Relaxed structures from a DFT study of the aqueous equilibrium [Ni(OH)2(H2O)4] ⇌ [Ni(OH)3(H2O)3]⁻ + H⁺

They can include metastable forms and fragments. Learned potentials proposed many of the starting structures.

A dissolved species (10 H, 1 Ni and 6 O atoms, triplet), relaxed in B3LYP-D4 in a continuum of water:
17
pbc="F F F"
Ni -0.118 0.074 0.09
O 1.139 1.119 1.495
O 1.532 0.198 -1.407
O -1.365 -1.026 -1.289
O -1.101 1.742 -0.347
O 1.025 -1.562 0.43
O -1.543 -0.353 1.629
H 1.192 2.063 1.274
H -0.537 2.319 -0.879
H 0.556 -2.373 0.188
H -1.964 0.459 1.953
H 1.685 -0.682 -0.965
H -0.864 -1.627 -1.865
H -1.797 -0.399 -1.892
H 2.057 0.803 1.479
H 1.229 -0.008 -2.305
H -1.126 -0.75 2.411

A dissolved species (8 H, 1 Ni and 5 O atoms, triplet), relaxed in B3LYP-D4 in a continuum of water:
14
pbc="F F F"
Ni 0.082 0.002 -0.249
O 1.262 0.059 -1.778
O 0.784 0.738 1.43
O -1.836 -0.416 0.585
O -0.832 1.794 -0.984
O 0.498 -2.058 0.164
H 1.87 -0.693 -1.799
H 1.698 1.024 1.291
H -1.812 -0.951 1.395
H -2.335 0.381 0.825
H -0.217 2.264 -1.571
H -1.041 2.427 -0.279
H 1.379 -2.322 -0.146
H 0.5 -2.248 1.117

A dissolved species (10 H, 1 Ni and 6 O atoms, triplet), relaxed in B3LYP-D4 in a continuum of water:
17
pbc="F F F"
Ni -0.047 -0.06 0.118
O 1.095 -1.711 0.188
O -1.125 1.829 -0.173
O -1.28 -1.024 -1.338
O 0.805 1.149 1.479
O -1.52 -0.604 1.56
O 1.44 0.298 -1.465
H 1.623 -1.71 0.999
H -0.904 2.274 -1.006
H -0.453 2.139 0.481
H -0.845 -1.817 -1.692
H -1.471 -0.476 -2.116
H 1.737 1.297 1.266
H -1.174 -0.462 2.456
H -1.741 -1.549 1.524
H 2.084 0.976 -1.21
H 1.777 -0.549 -1.074

A dissolved species (10 H, 1 Ni and 6 O atoms, triplet), relaxed in B3LYP-D4 in a continuum of water:
17
pbc="F F F"
Ni -0.016 0.059 0.167
O 1.029 1.431 1.423
O 1.572 0.26 -1.344
O -1.3 -1.12 -1.19
O -1.306 1.413 -0.566
O 1.289 -1.376 0.68
O -1.379 -0.339 1.759
H 1.281 2.251 0.968
H -0.853 2.036 -1.152
H 0.912 -2.253 0.523
H -1.553 -1.287 1.879
H 1.883 -0.552 -0.869
H -0.842 -1.387 -2.002
H -1.632 -0.2 -1.358
H 1.866 1.047 1.73
H 1.297 -0.04 -2.225
H -2.248 0.056 1.577

A dissolved species (6 H, 1 Ni and 4 O atoms, triplet), relaxed in B3LYP-D4 in a continuum of water:
11
pbc="F F F"
Ni -0.079 0.014 -0.094
O -1.083 -1.482 0.381
O 1.096 -0.081 1.684
O 0.522 1.727 -0.514
O -0.953 -0.09 -2.036
H -0.891 -1.803 1.274
H 1.959 0.359 1.614
H 1.29 -0.986 1.978
H 1.072 2.117 0.181
H -1.132 0.784 -2.422
H -1.803 -0.559 -2.046

A dissolved species (4 H, 1 Ni and 3 O atoms, triplet), relaxed in B3LYP-D4 in a continuum of water:
8
pbc="F F F"
Ni 0.55 0.749 0.082
O 1.746 0.383 -1.238
O -0.506 -1.03 0.085
O -0.348 1.632 1.394
H 1.628 -0.472 -1.677
H -1.434 -0.942 0.363
H -0.532 -1.477 -0.778
H -1.104 1.158 1.769

A dissolved species with 12 outer waters (34 H, 1 Ni and 18 O atoms, triplet), relaxed in B3LYP-D4 in a continuum of water:
53
pbc="F F F"
Ni 0.468 0.207 0.319
O 1.58 1.292 1.804
O 2.015 0.783 -1.116
O -0.604 -0.912 -1.207
O -0.641 1.855 -0.168
O 1.656 -1.418 0.725
O -0.935 -0.365 1.769
H 1.583 2.277 1.67
H -0.126 2.374 -0.801
H 1.356 -1.87 1.526
H -1.883 -0.156 1.561
H 2.854 0.538 -0.659
H -0.031 -0.973 -2.004
H -1.403 -0.392 -1.46
H 2.513 1.023 1.731
H 1.949 0.176 -1.891
H -0.908 -1.339 1.934
O -2.674 0.844 -1.323
H -3.008 1.372 -2.063
H -1.888 1.366 -0.908
O 1.878 3.524 -1.342
H 2.627 3.911 -1.818
H 2.027 2.549 -1.357
O -0.713 -3.596 -0.579
H -0.851 -2.648 -0.813
H 0.244 -3.714 -0.78
O -1.284 3.688 1.511
H -1.662 4.404 0.978
H -1.062 2.941 0.839
O -3.529 0.257 1.238
H -3.418 0.519 0.297
H -3.587 1.103 1.743
O 3.868 -0.112 0.708
H 3.095 -0.769 0.795
H 4.677 -0.635 0.621
O -2.276 -5.306 -2.081
H -1.709 -4.676 -1.573
H -2.174 -5.035 -3.006
O 1.965 -3.148 -1.134
H 1.887 -2.474 -0.356
H 2.787 -3.639 -0.996
O 1.518 3.98 1.381
H 0.542 4.043 1.483
H 1.663 3.929 0.407
O -0.75 -3.081 2.125
H -1.518 -3.501 2.54
H -0.769 -3.373 1.18
O -3.445 2.561 2.762
H -2.674 3.023 2.343
H -4.188 3.177 2.673
O 1.509 -1.199 -2.928
H 1.655 -1.375 -3.869
H 1.793 -2.009 -2.428

A dissolved species with 12 outer waters (34 H, 1 Ni and 18 O atoms, triplet), relaxed in B3LYP-D4 in a continuum of water:
53
pbc="F F F"
Ni 0.285 -0.159 -0.536
O 1.301 1.084 0.895
O 1.93 0.12 -1.852
O -0.562 -1.497 -1.944
O -0.597 1.496 -1.389
O 1.092 -1.724 0.506
O -1.478 -0.288 0.718
H 1.508 2.001 0.571
H 0.1 2.139 -1.582
H 1.09 -2.545 -0.004
H -1.774 0.636 0.897
H 2.74 -0.427 -1.719
H -1.135 -2.23 -1.603
H -1.088 -0.998 -2.604
H 2.161 0.645 1.082
H 1.685 0.037 -2.805
H -1.196 -0.677 1.573
O -1.434 0.511 -3.599
H -2.24 0.917 -3.947
H -1.173 1.012 -2.743
O -1.987 2.377 0.56
H -2.88 2.611 0.268
H -1.463 2.108 -0.289
O -0.158 -1.685 2.804
H 0.371 -1.775 1.946
H 0.072 -0.807 3.179
O 3.336 -0.762 1.209
H 2.472 -1.27 0.971
H 3.637 -1.105 2.063
O -2.537 -2.944 3.215
H -1.654 -2.509 3.094
H -2.341 -3.888 3.311
O 0.307 1.029 3.458
H 0.614 1.145 2.527
H -0.576 1.426 3.479
O 1.69 3.632 0.103
H 2.493 4.029 0.473
H 0.942 4.023 0.624
O 4.248 -1.283 -1.286
H 5.031 -0.765 -1.528
H 4.111 -1.113 -0.32
O -2.035 -3.573 -0.993
H -2.676 -3.15 -0.365
H -2.582 -3.992 -1.675
O -0.49 4.412 1.542
H -1.109 3.712 1.203
H -0.888 5.254 1.275
O 1.089 -0.019 -4.476
H 0.144 0.225 -4.319
H 1.45 0.698 -5.018
O -3.569 -2.172 0.76
H -3.299 -2.521 1.644
H -2.974 -1.401 0.643

A dissolved species with 12 outer waters (34 H, 1 Ni and 18 O atoms, triplet), relaxed in B3LYP-D4 in a continuum of water:
53
pbc="F F F"
Ni 0.335 0.189 0.069
O 1.31 1.542 1.475
O 1.804 0.615 -1.452
O -0.741 -1.047 -1.264
O -0.751 1.821 -0.552
O 1.482 -1.34 0.784
O -1.185 -0.336 1.504
H 2.072 1.972 1.014
H -0.446 2.569 -0.02
H 2.298 -1.384 0.266
H -1.984 0.179 1.242
H 2.173 -0.222 -1.844
H -0.272 -1.858 -1.563
H -1.119 -0.636 -2.083
H 1.704 0.964 2.171
H 1.334 1.093 -2.175
H -0.987 -0.093 2.447
O -2.064 -2.962 1.449
H -1.775 -2.019 1.501
H -2.336 -3.189 2.35
O 3.284 2.493 -0.15
H 2.921 1.787 -0.738
H 4.179 2.2 0.08
O -0.511 0.321 4.052
H -0.498 1.29 3.88
H 0.418 0.031 3.912
O -4.217 0.719 -2.209
H -4.65 1.533 -2.505
H -3.881 0.922 -1.298
O 1.966 -0.509 3.152
H 2.847 -0.748 3.473
H 1.844 -0.947 2.228
O 0.02 2.044 -2.978
H 0.132 2.96 -3.269
H -0.334 2.078 -2.014
O 0.532 -3.771 0.731
H -0.405 -3.644 0.998
H 0.917 -2.835 0.797
O -3.091 1.195 0.236
H -3.493 1.926 0.728
H -2.182 1.545 -0.104
O -1.841 0.085 -3.489
H -2.7 0.376 -3.101
H -1.261 0.881 -3.478
O 2.789 -1.718 -2.367
H 2.057 -2.375 -2.267
H 3.026 -1.738 -3.306
O 0.648 -3.358 -1.896
H 0.587 -3.678 -0.951
H 0.295 -4.063 -2.458
O -0.46 2.935 3.041
H 0.213 2.575 2.415
H -0.002 3.632 3.534

A dissolved species (7 H, 1 Ni and 5 O atoms, charge -1, triplet), relaxed in B3LYP-D4 in a continuum of water:
13
pbc="F F F"
Ni 0.027 -0.058 -0.391
O -1.889 0.925 0.19
O 1.375 -0.486 -1.711
O -1.401 -1.409 -0.805
O 1.116 1.838 0.177
O 0.568 -0.336 1.511
H 1.216 1.245 0.968
H -2.173 -0.003 -0.026
H -1.272 -2.213 -0.281
H 1.237 -1.033 1.566
H 1.174 -1.343 -2.113
H 1.992 1.866 -0.237
H -1.969 1.007 1.153

A dissolved species (3 H, 1 Ni and 3 O atoms, charge -1, triplet), relaxed in B3LYP-D4 in a continuum of water:
7
pbc="F F F"
Ni 0.209 0.171 0.438
O 1.007 -1.528 0.497
O -1.576 0.354 0.995
O 0.97 1.501 -0.65
H 0.486 -2.199 0.031
H -2.185 0.491 0.254
H 1.09 1.209 -1.566

A dissolved species (3 H, 1 Ni and 3 O atoms, charge -1, triplet), relaxed in B3LYP-D4 in a continuum of water:
7
pbc="F F F"
Ni -0.455 0.349 -0.124
O 0.875 -0.879 -0.822
O 0.436 1.736 0.733
O -2.038 -0.631 -0.071
H 1.754 -0.482 -0.741
H 1.324 1.494 1.035
H -1.895 -1.586 -0.009

A dissolved species (9 H, 1 Ni and 6 O atoms, charge -1, triplet), relaxed in B3LYP-D4 in a continuum of water:
16
pbc="F F F"
Ni 0.056 0.075 -0.099
O -0.533 -0.654 1.955
O -0.327 1.735 0.998
O 2.04 -0.211 0.185
O 0.049 0.773 -2.005
O 0.452 -2.018 -0.797
O -2.08 -0.047 -0.8
H -2.616 0.654 -0.399
H 0.499 2.212 1.159
H 0.502 -2.072 -1.764
H 0.211 1.727 -1.994
H 0.236 -0.972 2.453
H -0.5 0.344 2.019
H 2.241 -0.259 1.13
H -1.573 0.396 -1.541
H 1.343 -1.684 -0.502

A dissolved species (7 H, 1 Ni and 5 O atoms, charge -1, triplet), relaxed in B3LYP-D4 in a continuum of water:
13
pbc="F F F"
Ni 0.26 -0.273 -0.303
O -0.913 1.283 -0.756
O -1.559 -1.213 -1.199
O 1.461 -1.335 -1.371
O -0.233 -0.476 1.628
O 1.846 0.862 0.819
H -1.196 1.741 0.049
H -2.086 -1.666 -0.522
H -1.82 -0.258 -1.141
H 2.38 -1.059 -1.254
H -1.062 -0.016 1.82
H 1.727 1.819 0.71
H 1.194 0.592 1.521

A dissolved species (5 H, 1 Ni and 4 O atoms, charge -1, triplet), relaxed in B3LYP-D4 in a continuum of water:
10
pbc="F F F"
Ni -0.369 0.113 -0.486
O 0.06 -1.014 1.242
O -2.241 0.368 -0.08
O 0.703 1.74 -0.299
O 0.704 -0.856 -1.797
H -2.491 0.03 0.792
H 1.009 -1.034 1.449
H 1.447 -0.318 -2.104
H 1.547 1.636 -0.76
H -0.367 -0.664 2.042

A dissolved species (9 H, 1 Ni and 6 O atoms, charge -1, triplet), relaxed in B3LYP-D4 in a continuum of water:
16
pbc="F F F"
Ni -0.138 0.049 -0.04
O -0.205 -1.491 -1.367
O -0.299 1.451 1.749
O -2.002 -0.175 0.741
O 1.646 0.821 -0.601
O -0.658 1.77 -1.333
O 0.662 -1.727 1.063
H -0.997 1.478 -2.193
H -1.147 0.915 1.719
H 2.096 0.209 -1.201
H 0.494 -2.039 0.127
H 0.489 -1.371 -2.031
H -2.103 -1.056 1.126
H 0.335 1.725 -1.405
H 1.627 -1.662 1.142
H 0.201 1.104 2.503

A dissolved species (3 H, 1 Ni and 3 O atoms, charge -1, triplet), relaxed in B3LYP-D4 in a continuum of water:
7
pbc="F F F"
Ni 0.209 0.044 -0.026
O -1.378 1.049 -0.129
O 0.816 -0.753 -1.628
O 0.754 -0.784 1.567
H -1.379 1.771 0.518
H 0.95 -0.089 -2.32
H 0.028 -1.239 2.018

A dissolved species (3 H, 1 Ni and 3 O atoms, charge -1, triplet), relaxed in B3LYP-D4 in a continuum of water:
7
pbc="F F F"
Ni 0.016 -0.037 0.02
O -1.575 -0.982 0.357
O 0.847 0.855 1.453
O 1.092 -0.585 -1.422
H 0.612 -0.529 -2.262
H -2.268 -0.395 0.696
H 1.275 1.673 1.158

A dissolved species (9 H, 1 Ni and 6 O atoms, charge -1, triplet), relaxed in B3LYP-D4 in a continuum of water:
16
pbc="F F F"
Ni 0.231 0.094 -0.075
O 0.107 -0.848 1.973
O 0.092 1.63 1.237
O 2.24 -0.153 -0.177
O -0.135 0.963 -1.869
O 0.556 -1.908 -1.043
O -2.003 -0.048 -0.421
H -2.472 0.589 0.14
H -0.757 2.081 1.13
H 0.44 -1.845 -2.004
H 0.031 1.915 -1.812
H -0.009 0.133 2.122
H -0.765 -1.24 2.131
H 2.601 -0.307 0.708
H -1.627 0.489 -1.179
H 1.47 -1.544 -0.861

A dissolved species (5 H, 1 Ni and 4 O atoms, charge -1, triplet), relaxed in B3LYP-D4 in a continuum of water:
10
pbc="F F F"
Ni 0.287 0.189 -0.232
O 0.158 -1.711 -0.483
O 1.705 0.77 -1.456
O -1.809 0.223 0.303
O 0.841 1.225 1.295
H -2.149 -0.672 0.464
H 0.99 -2.069 -0.824
H 0.177 1.188 1.999
H 1.789 0.142 -2.187
H -1.989 0.715 1.121

A dissolved species (7 H, 1 Ni and 5 O atoms, charge -1, triplet), relaxed in B3LYP-D4 in a continuum of water:
13
pbc="F F F"
Ni 0.272 -0.332 0.232
O 0.264 0.454 -1.613
O 1.526 1.209 1.255
O 1.385 -1.795 0.805
O -1.056 0.895 1.091
O -1.197 -1.588 -0.922
H -0.116 1.344 -1.601
H 0.605 1.56 1.374
H 1.945 1.796 0.606
H 1.009 -2.649 0.55
H -1.591 1.348 0.423
H -2.105 -1.381 -0.649
H -0.939 -0.86 -1.551

A dissolved species (9 H, 1 Ni and 6 O atoms, charge -1, triplet), relaxed in B3LYP-D4 in a continuum of water:
16
pbc="F F F"
Ni 0.246 0.188 -0.131
O 0.027 -0.658 1.956
O 0.313 1.764 1.141
O 2.208 -0.301 -0.247
O -0.031 1.133 -1.903
O 0.335 -1.853 -1.092
O -1.984 0.301 -0.452
H -2.372 1.022 0.068
H -0.47 2.321 1.026
H 1.277 -1.622 -0.842
H 0.232 0.554 -2.634
H 0.037 0.339 2.055
H -0.887 -0.928 2.132
H 2.563 -0.453 0.64
H -1.56 0.741 -1.247
H 0.065 -2.547 -0.47

A dissolved species with 12 outer waters (33 H, 1 Ni and 18 O atoms, charge -1, triplet), relaxed in B3LYP-D4 in a continuum of water:
52
pbc="F F F"
Ni -0.288 -0.563 0.651
O -0.654 -1.811 -0.944
O 0.218 0.759 2.337
O -2.303 -0.324 1.079
O 1.777 -0.651 0.417
O -0.408 1.205 -0.546
O -0.158 -2.284 1.946
H -0.81 0.93 -1.405
H -0.58 0.844 2.916
H 1.967 -1.419 -0.146
H -1.044 -2.706 2.096
H -0.91 -1.253 -1.695
H -2.662 -1.2 1.278
H 0.512 1.463 -0.754
H 0.177 -2.039 2.821
H 0.923 0.282 2.833
O 2.421 -0.753 2.919
H 3.225 -0.232 3.061
H 2.28 -0.77 1.908
O -1.735 0.367 -2.794
H -2.559 0.488 -2.261
H -1.564 1.21 -3.273
O -2.623 -3.41 2.039
H -2.653 -3.56 1.052
H -2.678 -4.29 2.44
O 1.586 -3.054 -1.4
H 1.883 -2.815 -2.29
H 0.698 -2.572 -1.279
O -2.553 -3.513 -0.638
H -1.787 -2.838 -0.782
H -2.234 -4.348 -1.009
O 1.82 2.292 -3.207
H 2.424 3.017 -3.429
H 2.028 2.061 -2.268
O -0.787 2.69 -3.981
H -1.123 3.487 -3.543
H 0.148 2.602 -3.668
O -2.267 0.82 3.383
H -2.378 0.389 2.457
H -2.682 1.693 3.318
O 1.541 3.059 1.575
H 1.033 2.28 1.907
H 2.181 3.258 2.275
O -3.748 0.459 -0.944
H -3.189 0.176 -0.139
H -4.088 1.339 -0.723
O 2.413 1.58 -0.622
H 2.247 2.201 0.124
H 2.218 0.639 -0.226
O 5.064 1.731 -1.303
H 4.116 1.667 -1.026
H 5.565 1.417 -0.535

A dissolved species with 12 outer waters (33 H, 1 Ni and 18 O atoms, charge -1, triplet), relaxed in B3LYP-D4 in a continuum of water:
52
pbc="F F F"
Ni -0.763 0.447 0.458
O -0.766 -0.898 -1.105
O -0.874 1.882 2.095
O -2.785 0.095 0.793
O 1.202 0.974 0.156
O -1.216 2.1 -0.888
O -0.191 -1.056 1.867
H -2.116 1.923 -1.253
H -1.589 1.576 2.698
H 1.805 0.276 0.445
H -0.811 -1.827 1.867
H -1.039 -0.429 -1.906
H -2.924 -0.855 0.676
H -0.579 2.035 -1.627
H 0.69 -1.418 1.608
H -0.053 1.931 2.634
O 0.278 -4.59 -1.958
H 0.696 -5.21 -1.342
H 0.785 -3.743 -1.853
O 1.562 2.273 3.416
H 1.878 2.686 2.578
H 2.072 1.453 3.493
O 1.424 -2.163 -1.551
H 1.92 -1.653 -2.23
H 0.56 -1.625 -1.399
O 1.97 3.299 0.848
H 1.649 2.352 0.576
H 1.164 3.836 0.889
O -1.97 -3.132 1.785
H -1.627 -3.966 2.138
H -1.994 -3.253 0.794
O -3.764 1.241 -1.311
H -3.473 0.768 -0.454
H -4.453 1.868 -1.043
O 1.234 1.615 -2.346
H 1.752 2.447 -2.324
H 1.273 1.295 -1.378
O 2.285 -1.862 0.974
H 2.058 -2.04 0.021
H 2.657 -2.688 1.316
O 2.589 -0.462 -3.454
H 3.535 -0.296 -3.328
H 2.136 0.347 -3.095
O -1.984 -3.193 -0.897
H -1.295 -3.801 -1.24
H -1.56 -2.275 -1
O 2.802 3.912 -1.733
H 2.552 3.774 -0.786
H 2.428 4.776 -1.965
O -3.132 0.789 3.246
H -3.068 0.438 2.286
H -2.928 0.029 3.81

A dissolved species with 12 outer waters (33 H, 1 Ni and 18 O atoms, charge -1, triplet), relaxed in B3LYP-D4 in a continuum of water:
52
pbc="F F F"
Ni -0.803 0.131 -0.247
O -1.013 -0.967 -1.987
O -0.629 1.26 1.602
O -2.389 -0.831 0.677
O 0.811 1.182 -0.992
O -2.104 1.685 -0.999
O 0.546 -1.363 0.583
H -2.992 1.528 -0.598
H -1.066 0.728 2.301
H 0.716 1.285 -1.952
H 0.27 -2.295 0.382
H -1.48 -0.409 -2.625
H -2.536 -1.69 0.257
H -1.808 2.568 -0.667
H 1.41 -1.222 0.129
H 0.297 1.392 1.914
O -1.91 -0.66 3.233
H -1.02 -1.041 3.377
H -2.126 -0.855 2.264
O -2.281 -3.142 -1.516
H -1.811 -2.264 -1.774
H -2.401 -3.635 -2.34
O 2.715 -0.499 -0.861
H 1.993 0.24 -0.936
H 2.536 -1.065 -1.635
O 1.258 -1.566 -3.048
H 0.338 -1.372 -2.635
H 1.126 -2.288 -3.679
O -1.19 4.142 -0.1
H -0.233 3.94 0.083
H -1.58 4.314 0.771
O -0.291 -3.898 0.127
H -1.032 -3.733 -0.517
H 0.36 -4.422 -0.362
O 0.874 -1.392 3.305
H 0.814 -1.373 2.318
H 1.242 -0.524 3.532
O 1.413 3.414 0.162
H 1.198 2.55 -0.337
H 1.661 3.086 1.048
O 3.807 -0.074 1.591
H 3.511 -0.306 0.678
H 4.682 0.326 1.479
O -4.372 0.731 0.223
H -3.635 0.053 0.457
H -4.597 1.165 1.059
O 1.952 1.746 2.439
H 2.1 1.916 3.381
H 2.65 1.096 2.167
O 1.362 1.003 -4.06
H 2.257 1.342 -3.912
H 1.399 0.062 -3.76

A dissolved species with 12 outer waters (33 H, 1 Ni and 18 O atoms, charge -1, triplet), relaxed in B3LYP-D4 in a continuum of water:
52
pbc="F F F"
Ni -0.009 0.53 -0.157
O -0.059 -0.614 -1.857
O -0.016 1.651 1.718
O -1.962 0.094 0.354
O 1.982 1.085 -0.428
O -0.559 2.331 -1.173
O 0.68 -1.289 0.87
H -1.374 2.281 -1.726
H -0.449 1.063 2.38
H 2.486 0.286 -0.637
H 1.187 -1.746 0.158
H -0.127 -0.059 -2.646
H -2.231 -0.706 -0.118
H 0.18 2.563 -1.78
H 1.349 -1.117 1.577
H 0.907 1.817 2.015
O -1.55 -2.785 -1.626
H -1.599 -2.908 -0.654
H -1.032 -1.928 -1.747
O -2.978 2.207 -2.497
H -3.416 2.148 -1.608
H -3.235 3.072 -2.85
O -1.358 -3.105 1.193
H -0.628 -2.439 1.188
H -2.071 -2.675 1.688
O 1.946 -2.189 -1.442
H 1.218 -1.542 -1.738
H 1.593 -3.076 -1.667
O -2.12 3.566 1.691
H -1.328 2.99 1.706
H -2.762 3.055 1.15
O 4.131 -1.742 0.235
H 3.374 -1.908 -0.37
H 3.714 -1.466 1.075
O -1.687 -0.157 2.919
H -2.435 0.284 3.348
H -1.893 -0.132 1.923
O 1.862 2.7 -2.437
H 1.951 2.189 -3.255
H 2.011 2.029 -1.682
O 2.761 -0.79 2.564
H 2.842 0.196 2.487
H 2.804 -1.002 3.507
O 0.498 -4.534 -2.057
H -0.303 -3.951 -1.969
H 0.526 -4.786 -2.993
O 2.685 1.8 1.895
H 3.332 2.52 1.91
H 2.496 1.559 0.901
O -3.718 1.913 0.079
H -3.042 1.134 0.198
H -4.574 1.582 0.387

A dissolved species with 12 outer waters (29 H, 1 Ni and 16 O atoms, charge -1, triplet), relaxed in B3LYP-D4 in a continuum of water:
46
pbc="F F F"
Ni 0.129 -0.457 0.135
O -0.677 -1.262 -1.51
O 0.156 1.504 -0.354
O -1.79 -0.333 1.084
O 0.898 -0.486 1.981
H -2.615 -0.53 0.564
H 0.032 -1.54 -2.112
H 0.17 -0.363 2.605
H -0.297 1.582 -1.209
H -1.857 0.607 1.361
O -4.047 -0.993 -0.262
H -4.183 -0.296 -0.946
H -3.655 -1.758 -0.751
O -4.255 0.984 -2.204
H -3.286 0.99 -2.429
H -4.429 1.854 -1.814
O 2.117 -0.742 -0.666
H 2.55 0.141 -0.534
H 2.694 -1.415 -0.216
O 1.829 -1.571 -3.267
H 2.025 -1.207 -2.37
H 1.741 -0.791 -3.834
O 2.576 1.5 2.524
H 1.955 0.732 2.334
H 1.971 2.226 2.789
O 2.18 -2.598 2.768
H 2.674 -2.347 3.563
H 1.664 -1.762 2.492
O 2.761 1.868 -0.233
H 2.852 1.823 0.748
H 1.762 1.863 -0.352
O -2.61 -2.997 -1.471
H -1.822 -2.355 -1.519
H -2.843 -3.187 -2.391
O 3.678 -2.593 0.536
H 3.184 -2.689 1.395
H 3.599 -3.454 0.097
O -1.604 0.849 -2.715
H -1.367 0.785 -3.651
H -1.256 -0.006 -2.282
O -1.299 2.389 1.547
H -1.942 3.036 1.221
H -0.724 2.121 0.732
O 0.623 3.444 3.184
H -0.107 3.116 2.598
H 0.844 4.321 2.836

A dissolved species with 12 outer waters (29 H, 1 Ni and 16 O atoms, charge -1, triplet), relaxed in B3LYP-D4 in a continuum of water:
46
pbc="F F F"
Ni -0.973 -0.447 0.664
O -1.813 -2.171 0.234
O 0.134 -0.184 -0.925
O -2.62 0.168 1.772
O 0.288 -0.349 2.145
H -3.415 -0.267 1.385
H -1.422 -2.505 -0.591
H -0.143 -0.457 3.005
H 0.176 -1.016 -1.43
H -2.762 1.153 1.727
O -4.345 -1.564 0.498
H -4.709 -1.237 -0.338
H -3.414 -1.885 0.278
O 2.553 0.667 -0.414
H 2.367 1.246 0.356
H 1.631 0.322 -0.657
O -0.493 3.399 0.386
H -0.54 2.946 -0.495
H 0.215 2.93 0.887
O 0.147 -2.936 -1.877
H 0.414 -3.43 -2.667
H 0.693 -3.302 -1.132
O 3.511 2.11 -2.475
H 3.177 1.594 -1.689
H 4.037 2.832 -2.1
O -2.794 2.843 1.668
H -1.959 3.081 1.175
H -3.518 3.17 1.113
O 2.564 -1.529 1.434
H 1.714 -1.149 1.8
H 2.787 -0.884 0.731
O 1.437 1.987 1.791
H 0.992 1.111 2.028
H 1.819 2.332 2.611
O 1.49 -3.813 0.333
H 1.93 -3.003 0.695
H 0.714 -3.944 0.927
O -0.71 2.086 -2
H -0.392 1.191 -1.681
H -0.023 2.402 -2.63
O 1.273 3.043 -3.728
H 2.108 2.716 -3.306
H 1.247 2.613 -4.596
O -0.8 -3.903 1.923
H -1.253 -3.25 1.298
H -1.322 -4.717 1.867

A dissolved species with 12 outer waters (29 H, 1 Ni and 16 O atoms, charge -1, triplet), relaxed in B3LYP-D4 in a continuum of water:
46
pbc="F F F"
Ni -0.824 0.393 -0.059
O -0.813 -1.483 0.68
O 1.044 0.672 -0.726
O -2.938 0.666 0.174
O -0.503 1.38 1.688
H -3.305 -0.235 0.312
H -0.149 -1.994 0.192
H -0.184 0.7 2.307
H 1.018 0.819 -1.683
H -3.096 1.157 1.018
O -2.834 2.129 2.47
H -1.87 1.85 2.259
H -3.071 1.65 3.278
O 1.939 -1.811 -0.734
H 1.653 -0.847 -0.673
H 2.922 -1.794 -0.71
O 2.906 2.128 0.394
H 2.389 2.66 1.04
H 2.196 1.572 -0.065
O -1.333 -0.164 -2.057
H -0.676 -0.815 -2.422
H -2.216 -0.603 -2.16
O 4.725 -1.638 -0.489
H 4.747 -0.901 0.175
H 5.134 -1.268 -1.286
O -3.675 -1.55 -2.289
H -3.67 -1.843 -1.345
H -4.452 -0.976 -2.371
O 0.163 -1.171 3.097
H -0.23 -1.346 2.183
H -0.553 -1.368 3.719
O 4.617 0.33 1.402
H 3.991 1.034 1.066
H 5.456 0.788 1.558
O 0.476 -1.976 -2.987
H 0.061 -2.849 -3.051
H 1.086 -2.032 -2.202
O 1.058 3.439 2.018
H 0.44 2.636 1.908
H 1.23 3.497 2.97
O -1.197 2.305 -3.301
H -1.229 2.153 -4.256
H -1.253 1.405 -2.903
O -3.277 -2.077 0.334
H -3.633 -2.655 1.023
H -2.271 -1.968 0.503

A dissolved species with 12 outer waters (29 H, 1 Ni and 16 O atoms, charge -1, triplet), relaxed in B3LYP-D4 in a continuum of water:
46
pbc="F F F"
Ni -0.445 0.103 -0.131
O -0.741 -1.789 -0.551
O 0.844 0.764 -1.436
O -2.366 0.269 0.643
O 0.529 0.447 1.532
H -2.616 -0.621 0.999
H 0.105 -2.263 -0.683
H -0.046 0.293 2.296
H 0.569 0.524 -2.343
H -2.479 0.935 1.379
O -1.056 4.188 1.885
H -0.148 3.793 1.747
H -0.946 4.84 2.592
O -2.538 -2.381 1.231
H -1.812 -2.311 0.53
H -3.273 -2.842 0.799
O 3.083 -0.61 -1.011
H 3.156 -0.599 -0.033
H 2.252 -0.076 -1.193
O -3.691 0.349 -1.876
H -3.325 0.413 -0.971
H -3.149 -0.36 -2.288
O 1.809 -3.092 -0.93
H 2.304 -2.246 -1.047
H 1.969 -3.321 0.013
O 1.317 2.996 1.499
H 1.577 3.127 0.557
H 1.03 2.037 1.538
O -0.05 -0.081 -4.075
H -0.732 -0.703 -3.719
H 0.635 -0.654 -4.451
O 2.812 -0.737 1.784
H 3.326 -0.28 2.466
H 1.911 -0.26 1.737
O -1.942 -1.617 -2.841
H -2.228 -2.487 -3.154
H -1.473 -1.766 -1.948
O 1.872 3.148 -1.218
H 2.814 3.059 -1.422
H 1.482 2.222 -1.352
O -2.604 2.074 2.594
H -3.512 2.397 2.696
H -2.065 2.877 2.361
O 2.259 -3.405 1.831
H 2.516 -2.451 1.91
H 3.062 -3.901 2.05
